Relaxed structures from a DFT study of interstitial Zn in SiGe (F-43m); an ordered alloy

They can include metastable forms, forms that only their symmetry keeps from distorting, and reference structures, such as a clean host or a free molecule. Many lattices were held, and may come from another functional. Learned potentials proposed many of the starting structures, and made any amorphous part.

A supercell with the defect (108 Ge, 108 Si and 1 Zn atoms, charge +2), relaxed in r2SCAN:
217
Lattice="-0.0001 0 -16.6403 16.6402 0 0.0001 0 -16.6402 0" pbc="T T T"
Ge 2.774 -13.87 -16.638
Ge 8.311 -13.876 -16.631
Ge 13.933 -13.933 -16.575
Ge 0.01 -11.096 -16.638
Ge 11.094 -11.095 -16.586
Ge 2.773 -8.318 -16.637
Ge 8.259 -8.258 -16.581
Ge 13.876 -8.311 -16.631
Ge 5.539 -5.539 -16.635
Ge 2.774 -2.775 -16.636
Ge 8.317 -2.773 -16.637
Ge 13.869 -2.774 -16.637
Ge 0.01 -0.01 -16.633
Ge 11.096 -0.01 -16.638
Si 1.39 -15.256 -15.252
Si 4.157 -12.483 -15.251
Si 1.389 -9.703 -15.25
Si 4.157 -6.931 -15.252
Si 1.388 -4.159 -15.252
Si 6.931 -4.157 -15.252
Si 12.483 -4.157 -15.251
Si 4.159 -1.388 -15.252
Si 9.703 -1.39 -15.25
Si 15.255 -1.39 -15.251
Si 6.923 -15.262 -15.245
Si 12.469 -15.275 -15.233
Si 9.686 -12.501 -15.237
Si 15.274 -12.469 -15.233
Si 6.915 -9.718 -15.236
Si 12.501 -9.687 -15.237
Si 9.718 -6.915 -15.236
Si 15.262 -6.924 -15.245
Ge 0.01 -13.874 -13.858
Ge 5.544 -13.868 -13.863
Ge 11.096 -13.869 -13.857
Ge 2.774 -11.094 -13.865
Ge 8.319 -11.092 -13.858
Ge 13.869 -11.096 -13.857
Ge 0.003 -8.32 -13.864
Ge 5.539 -8.315 -13.86
Ge 11.092 -8.319 -13.859
Ge 2.773 -5.545 -13.864
Ge 8.315 -5.539 -13.86
Ge 13.868 -5.544 -13.863
Ge 0.003 -2.775 -13.864
Ge 5.545 -2.773 -13.864
Ge 11.094 -2.774 -13.864
Ge 2.775 -0.003 -13.864
Ge 8.32 -0.003 -13.864
Ge 13.874 -0.01 -13.857
Si 4.159 -15.255 -12.479
Si 9.703 -15.257 -12.477
Si 15.256 -15.256 -12.477
Si 1.39 -12.48 -12.477
Si 6.93 -12.483 -12.478
Si 12.481 -12.481 -12.475
Si 4.156 -9.706 -12.478
Si 9.706 -9.706 -12.476
Si 15.257 -9.703 -12.477
Si 1.387 -6.931 -12.479
Si 6.93 -6.931 -12.479
Si 12.482 -6.93 -12.478
Si 4.159 -4.159 -12.481
Si 9.706 -4.157 -12.478
Si 15.255 -4.159 -12.479
Si 1.387 -1.387 -12.48
Si 6.931 -1.388 -12.479
Si 12.48 -1.39 -12.476
Ge 2.775 -13.871 -11.093
Ge 8.317 -13.87 -11.093
Ge 13.87 -13.87 -11.093
Ge 0.002 -11.094 -11.093
Ge 5.544 -11.094 -11.094
Ge 11.094 -11.094 -11.093
Ge 2.773 -8.318 -11.094
Ge 8.317 -8.317 -11.095
Ge 13.87 -8.317 -11.094
Ge 0.003 -5.545 -11.094
Ge 5.544 -5.544 -11.093
Ge 11.094 -5.545 -11.094
Ge 2.774 -2.774 -11.093
Ge 8.318 -2.773 -11.094
Ge 13.871 -2.774 -11.092
Ge 0.003 -0.003 -11.092
Ge 5.545 -0.003 -11.094
Ge 11.094 -0.002 -11.093
Si 1.388 -15.255 -9.708
Si 6.931 -15.255 -9.71
Si 12.483 -15.257 -9.71
Si 4.157 -12.479 -9.71
Si 9.706 -12.48 -9.712
Si 15.257 -12.483 -9.71
Si 1.389 -9.706 -9.711
Si 6.928 -9.702 -9.712
Si 12.48 -9.706 -9.713
Si 4.157 -6.931 -9.71
Si 9.702 -6.928 -9.712
Si 15.255 -6.931 -9.71
Si 1.387 -4.159 -9.709
Si 6.931 -4.157 -9.71
Si 12.479 -4.157 -9.71
Si 4.159 -1.387 -9.708
Si 9.706 -1.389 -9.71
Si 15.255 -1.388 -9.708
Ge 0.004 -13.868 -8.323
Ge 5.54 -13.872 -8.327
Ge 11.092 -13.868 -8.329
Ge 2.773 -11.094 -8.323
Ge 8.318 -11.094 -8.33
Ge 13.869 -11.092 -8.329
Ge 0.007 -8.315 -8.328
Ge 5.543 -8.319 -8.324
Ge 11.094 -8.318 -8.33
Ge 2.774 -5.544 -8.323
Ge 8.319 -5.543 -8.324
Ge 13.872 -5.539 -8.327
Ge 0.003 -2.773 -8.322
Ge 5.544 -2.774 -8.323
Ge 11.094 -2.773 -8.323
Ge 2.773 -0.003 -8.322
Ge 8.315 -0.007 -8.327
Ge 13.868 -0.004 -8.323
Si 9.718 -15.271 -6.952
Si 6.914 -12.466 -6.953
Si 9.683 -9.683 -6.951
Si 15.272 -9.718 -6.953
Si 12.467 -6.913 -6.954
Si 4.157 -15.255 -6.936
Si 15.263 -15.263 -6.944
Si 1.389 -12.483 -6.937
Si 12.5 -12.5 -6.95
Si 4.155 -9.702 -6.939
Si 1.388 -6.93 -6.937
Si 6.921 -6.921 -6.946
Si 4.157 -4.157 -6.936
Si 9.701 -4.155 -6.939
Si 15.255 -4.157 -6.936
Si 1.388 -1.388 -6.936
Si 6.93 -1.388 -6.936
Si 12.483 -1.389 -6.937
Ge 8.259 -13.925 -5.608
Ge 13.877 -13.877 -5.557
Ge 11.092 -11.091 -5.602
Ge 8.308 -8.307 -5.559
Ge 13.927 -8.258 -5.609
Ge 0.007 -5.539 -5.552
Ge 5.54 -0.007 -5.551
Ge 2.774 -13.87 -5.549
Ge 0.009 -11.092 -5.548
Ge 5.537 -11.094 -5.549
Ge 2.772 -8.317 -5.55
Ge 5.543 -5.543 -5.548
Ge 11.094 -5.536 -5.549
Ge 2.773 -2.773 -5.549
Ge 8.317 -2.772 -5.55
Ge 13.87 -2.774 -5.55
Ge 0.003 -0.003 -5.548
Ge 11.092 -0.008 -5.548
Si 1.39 -15.257 -4.164
Si 12.502 -15.27 -4.181
Si 4.155 -12.48 -4.161
Si 9.651 -12.535 -4.216
Si 15.27 -12.502 -4.181
Si 1.391 -9.706 -4.161
Si 6.915 -9.683 -4.184
Si 12.536 -9.65 -4.218
Si 4.155 -6.928 -4.165
Si 9.683 -6.915 -4.184
Si 1.389 -4.157 -4.161
Si 6.928 -4.155 -4.165
Si 12.48 -4.155 -4.161
Si 4.157 -1.389 -4.161
Si 9.706 -1.391 -4.161
Si 15.257 -1.39 -4.164
Si 6.915 -15.271 -4.149
Si 15.271 -6.915 -4.149
Ge 0.01 -13.87 -2.772
Ge 5.539 -13.868 -2.774
Ge 11.096 -13.922 -2.772
Ge 2.774 -11.094 -2.773
Ge 8.266 -11.091 -2.775
Zn 11.097 -11.095 -2.771
Ge 13.921 -11.095 -2.773
Ge 0.008 -8.319 -2.775
Ge 5.536 -8.318 -2.773
Ge 11.092 -8.266 -2.776
Ge 2.772 -5.545 -2.773
Ge 8.317 -5.536 -2.773
Ge 13.868 -5.539 -2.775
Ge 0.002 -2.775 -2.773
Ge 5.544 -2.773 -2.773
Ge 11.094 -2.774 -2.773
Ge 2.774 -0.003 -2.773
Ge 8.319 -0.008 -2.774
Ge 13.87 -0.011 -2.771
Si 4.157 -15.257 -1.384
Si 9.687 -15.27 -1.366
Si 15.275 -15.275 -1.398
Si 1.392 -12.481 -1.386
Si 6.918 -12.499 -1.367
Si 4.154 -9.706 -1.387
Si 15.27 -9.687 -1.366
Si 1.388 -6.93 -1.384
Si 6.913 -6.913 -1.4
Si 12.499 -6.918 -1.367
Si 4.157 -4.157 -1.388
Si 9.705 -4.154 -1.387
Si 15.256 -4.158 -1.384
Si 1.39 -1.391 -1.387
Si 6.93 -1.389 -1.384
Si 12.481 -1.393 -1.386
Si 12.541 -12.541 -1.327
Si 9.65 -9.649 -1.332
Ge 5.538 -11.092 0.002
Ge 0.003 -5.544 0.001
Ge 11.092 -5.539 0.001
Ge 5.544 -0.004 0.001
